Relaxed surfaces of CsTa10W12Nb4S4 (P4/mmm)

Miller indices refer to the conventional cell with roughly a = 4.6 Å, c = 27.3 Å. A slab's termination, or an adsorbate's site, needn't be the most stable one. Unless it was free, the lattice is the bulk crystal's, which may come from another functional.

A (102) slab (3 Cs, 12 Nb, 12 S, 30 Ta and 36 W atoms), relaxed in r2SCAN with the first 64 atoms held:
93
Lattice="4.5811 0 0 0 28.6757 0 0 0 34.14" pbc="T T F"
S 0 13.31 12.531
W 2.291 28.002 12.65
W 0 21.298 12.807
Nb 2.291 14.309 12.868
Ta 0 0.9 13.181
W 2.291 22.733 13.291
Ta 0 16.001 13.438
W 2.291 2.432 13.698
Cs 0 9.947 13.814
Ta 0 24.285 13.814
W 2.291 17.462 13.931
Ta 0 3.893 14.19
W 2.291 25.836 14.337
Ta 0 18.993 14.447
S 2.291 12.578 14.701
Nb 2.291 5.584 14.76
W 0 27.271 14.821
W 2.291 20.567 14.978
S 0 6.584 15.098
Nb 0 13.616 15.052
Ta 2.291 0.168 15.352
W 0 22.001 15.462
Ta 2.291 15.269 15.609
W 0 1.7 15.868
Ta 2.291 23.553 15.985
W 0 16.73 16.102
Ta 2.291 3.161 16.361
W 0 25.104 16.508
Ta 2.291 18.261 16.618
Nb 0 4.813 16.918
S 0 11.846 16.872
W 2.291 26.538 16.991
W 0 19.834 17.148
Nb 2.291 12.846 17.209
S 2.291 5.852 17.268
Ta 0 28.112 17.522
W 2.291 21.269 17.632
Ta 0 14.537 17.779
W 2.291 0.968 18.039
Cs 0 8.483 18.155
Ta 0 22.821 18.155
W 2.291 15.998 18.272
Ta 0 2.429 18.531
W 2.291 24.372 18.678
Ta 0 17.53 18.788
S 2.291 11.114 19.042
Nb 2.291 4.12 19.101
W 0 25.808 19.162
W 2.291 19.103 19.319
S 0 5.12 19.439
Nb 0 12.153 19.393
Ta 2.291 27.38 19.693
W 0 20.538 19.803
Ta 2.291 13.805 19.95
W 0 0.236 20.209
Ta 2.291 22.089 20.326
W 0 15.266 20.443
Ta 2.291 1.697 20.702
W 0 23.64 20.849
Ta 2.291 16.798 20.959
Nb 0 3.35 21.259
W 2.291 25.075 21.332
W 0 18.37 21.489
S 2.291 4.388 21.609
S 0 15.519 8.006
Cs 0 12.215 8.36
Nb 2.291 16.127 8.722
Ta 0 17.76 9.178
W 2.291 19.094 9.715
Ta 0 20.619 10.189
S 2.291 14.075 10.257
Nb 0 15.148 10.654
W 2.291 22.096 10.77
W 0 23.476 11.237
Ta 2.291 16.813 11.284
Ta 2.291 25.041 11.704
W 0 18.274 11.794
Ta 2.291 19.764 12.308
W 0 26.581 12.276
Ta 0 26.601 21.834
W 2.291 19.791 21.863
W 2.291 28.093 22.348
Ta 0 21.327 22.436
Ta 0 0.876 22.885
W 2.291 22.885 22.899
W 0 24.267 23.368
Nb 2.291 2.543 23.498
S 0 3.444 23.823
Ta 2.291 25.733 23.951
W 0 27.243 24.434
Ta 2.291 28.576 24.966
Nb 0 1.535 25.476
S 2.291 2.091 26.164

A (111) slab (4 Cs, 16 Nb, 16 S, 40 Ta and 48 W atoms), relaxed in r2SCAN with the first 45 atoms held:
124
Lattice="6.4787 0 0 3.2393 27.365 0 0 0 29.0524" pbc="T T F"
Ta 1.62 7.338 12.35
Ta 4.859 7.338 12.35
W 3.239 20.216 12.254
W 6.479 20.215 12.254
W 3.239 23.468 12.642
W 6.479 23.47 12.642
S 1.62 10.158 12.686
S 4.859 10.158 12.686
Ta 3.239 26.598 13.015
Ta 6.479 26.598 13.015
S 4.859 15.673 13.344
S 8.098 15.673 13.344
W 3.239 2.362 13.388
W 6.479 2.363 13.388
Ta 4.859 18.493 13.68
Ta 8.098 18.493 13.68
W 3.239 5.616 13.776
W 6.479 5.615 13.776
Ta 4.859 21.629 14.054
Ta 8.098 21.629 14.054
Nb 3.239 8.919 14.17
Nb 6.479 8.878 14.165
W 4.859 24.781 14.429
W 8.098 24.781 14.429
Cs 6.479 12.724 14.623
W 1.62 0.667 14.817
W 4.859 0.667 14.817
Nb 3.239 16.529 15.077
Nb 6.479 16.569 15.082
Ta 1.62 3.819 15.193
Ta 4.859 3.819 15.193
W 3.239 19.832 15.47
W 6.479 19.832 15.471
Ta 1.62 6.955 15.567
Ta 4.859 6.955 15.567
S 1.62 9.775 15.903
S 4.859 9.775 15.903
W 3.239 23.086 15.858
W 6.479 23.085 15.858
Ta 3.239 26.215 16.231
Ta 6.479 26.215 16.231
W 3.239 1.979 16.605
W 6.479 1.978 16.604
S 4.859 15.289 16.56
S 8.098 15.289 16.56
Cs 6.479 13.146 8.232
W 1.623 1.599 8.609
W 4.855 1.599 8.609
Nb 3.239 17.918 8.607
Nb 6.479 17.924 8.605
Ta 1.616 4.342 8.821
Ta 4.863 4.342 8.821
S 1.624 10.087 9.124
S 4.855 10.087 9.124
W 3.239 20.447 9.073
W 6.479 20.458 9.083
Ta 1.617 7.523 9.278
Ta 4.861 7.523 9.278
W 6.479 23.872 9.706
W 3.239 23.988 9.684
S 4.855 16.28 9.848
S 8.102 16.28 9.848
Ta 3.239 27.022 9.756
Ta 6.479 27.028 9.757
W 3.239 2.741 10.283
W 6.479 2.737 10.284
W 3.239 5.921 10.549
Ta 4.861 18.893 10.51
Ta 8.096 18.893 10.51
W 6.479 5.921 10.551
Nb 3.239 9.223 10.781
Nb 6.479 9.252 10.794
Ta 4.853 22.028 10.817
Ta 8.104 22.028 10.817
W 4.863 25.214 11.215
W 8.094 25.214 11.215
Cs 3.239 13.089 11.33
W 1.621 1.032 11.636
W 4.857 1.032 11.636
Nb 3.239 16.909 11.779
Nb 6.479 16.866 11.77
Ta 1.62 4.208 12.027
Ta 4.859 4.208 12.027
Ta 4.859 18.112 16.914
Ta 8.099 18.112 16.914
W 3.239 5.18 16.955
W 6.479 5.18 16.954
Ta 4.859 21.252 17.215
Ta 8.099 21.252 17.215
Nb 3.239 8.533 17.472
Nb 6.479 8.538 17.473
W 4.861 24.42 17.613
W 8.096 24.42 17.613
W 1.626 0.228 18.034
W 4.853 0.228 18.034
Ta 1.612 3.388 18.418
Ta 4.867 3.388 18.418
Nb 3.239 16.279 18.392
Nb 6.479 16.259 18.396
Ta 1.62 6.493 18.704
Ta 4.859 6.493 18.704
W 3.239 19.567 18.704
W 6.479 19.563 18.707
W 3.239 22.722 18.962
W 6.479 22.717 18.959
S 1.623 9.056 19.409
S 4.856 9.056 19.409
Ta 3.239 25.795 19.487
Ta 6.479 25.789 19.491
W 6.479 1.421 19.58
W 3.239 1.596 19.555
Cs 3.239 12.351 19.92
S 4.857 15.578 20.142
S 8.1 15.578 20.142
Ta 4.852 18.069 20.061
Ta 8.105 18.069 20.061
W 3.239 4.89 20.153
W 6.479 4.924 20.164
Ta 4.86 21.139 20.464
Ta 8.097 21.139 20.464
Nb 3.239 7.402 20.633
Nb 6.479 7.426 20.629
W 4.867 23.85 20.645
W 8.09 23.85 20.645

A (112) slab (4 Cs, 16 Nb, 16 S, 40 Ta and 48 W atoms), relaxed in r2SCAN with the first 54 atoms held:
124
Lattice="6.4787 0 0 0 27.9343 0 0 0 30.3577" pbc="T T F"
Nb 0 7.235 12.715
Nb 3.239 7.195 12.705
S 1.62 14.039 12.672
S 4.859 14.039 12.672
W 0 21.863 12.872
W 3.239 21.864 12.873
Ta 1.62 2.051 13.144
Ta 4.859 2.051 13.144
Ta 1.62 16.801 13.33
Ta 4.859 16.801 13.33
Cs 3.239 10.962 13.603
Ta 0 24.929 13.603
Ta 3.239 24.929 13.603
Ta 1.62 5.123 13.876
Ta 4.859 5.123 13.876
Ta 1.62 19.873 14.063
Ta 4.859 19.873 14.063
W 0 0.061 14.334
W 3.239 0.06 14.334
S 1.62 7.885 14.535
S 4.859 7.885 14.535
Nb 0 14.689 14.492
Nb 3.239 14.729 14.501
W 1.62 22.961 14.799
W 4.859 22.961 14.799
W 0 3.247 15.094
W 3.239 3.248 15.094
W 0 17.925 15.264
W 3.239 17.926 15.264
W 1.62 26.146 15.559
W 4.859 26.146 15.559
S 1.62 13.287 15.823
S 4.859 13.287 15.823
Nb 0 6.444 15.856
Nb 3.239 6.483 15.866
W 0 21.113 16.024
W 3.239 21.112 16.023
Ta 1.62 1.3 16.295
Ta 4.859 1.3 16.295
Ta 1.62 16.05 16.481
Ta 4.859 16.05 16.481
Cs 0 10.211 16.754
Ta 0 24.178 16.754
Ta 3.239 24.178 16.754
Ta 1.62 4.372 17.027
Ta 4.859 4.372 17.027
Ta 1.62 19.122 17.214
Ta 4.859 19.122 17.214
W 0 27.243 17.485
W 3.239 27.244 17.485
Nb 3.239 13.938 17.643
S 1.62 7.134 17.686
S 4.859 7.134 17.686
Nb 0 13.978 17.653
Nb 0 16.904 8.256
Nb 3.239 16.896 8.256
W 3.239 19.343 9.001
W 0 19.351 9.003
S 1.615 15.144 9.292
S 4.864 15.144 9.292
W 1.618 27.789 9.489
W 4.86 27.789 9.489
Ta 1.614 2.593 10.011
Ta 4.864 2.593 10.011
W 0 22.678 9.997
W 3.239 22.695 9.995
Cs 0 11.297 10.13
Ta 1.62 17.621 10.266
Ta 4.858 17.621 10.266
Ta 0 25.736 10.408
Ta 3.239 25.737 10.408
Ta 1.622 5.657 10.807
Ta 4.857 5.657 10.807
Ta 1.62 20.679 10.905
Ta 4.858 20.679 10.905
S 1.626 8.168 11.074
S 4.853 8.168 11.074
W 0 0.8 11.27
W 3.239 0.801 11.267
Nb 3.239 15.447 11.259
Nb 0 15.461 11.263
W 1.619 23.775 11.656
W 4.86 23.775 11.656
W 0 3.946 11.904
W 3.239 3.944 11.904
W 0 18.728 12.155
W 3.239 18.728 12.155
W 1.62 26.883 12.435
W 4.859 26.883 12.435
W 1.619 22.224 17.923
W 4.859 22.224 17.923
W 0 2.444 18.203
W 3.239 2.445 18.203
W 0 17.228 18.454
W 3.239 17.227 18.453
W 1.62 25.332 18.702
W 4.858 25.332 18.702
Nb 0 5.726 19.099
Nb 3.239 5.712 19.095
W 0 20.371 19.09
W 3.239 20.373 19.088
S 1.614 13.005 19.283
S 4.865 13.005 19.283
Ta 1.619 0.494 19.453
Ta 4.859 0.494 19.453
Ta 1.617 15.515 19.55
Ta 4.861 15.515 19.55
Ta 0 23.37 19.949
Ta 3.239 23.371 19.949
Ta 1.619 3.551 20.092
Ta 4.86 3.551 20.092
Cs 3.239 9.876 20.228
Ta 1.625 18.58 20.346
Ta 4.854 18.58 20.346
W 0 26.412 20.362
W 3.239 26.429 20.361
W 1.621 21.318 20.869
W 4.858 21.318 20.869
S 1.624 6.029 21.065
S 4.854 6.029 21.065
W 0 1.83 21.357
W 3.239 1.822 21.355
Nb 0 4.277 22.101
Nb 3.239 4.268 22.102
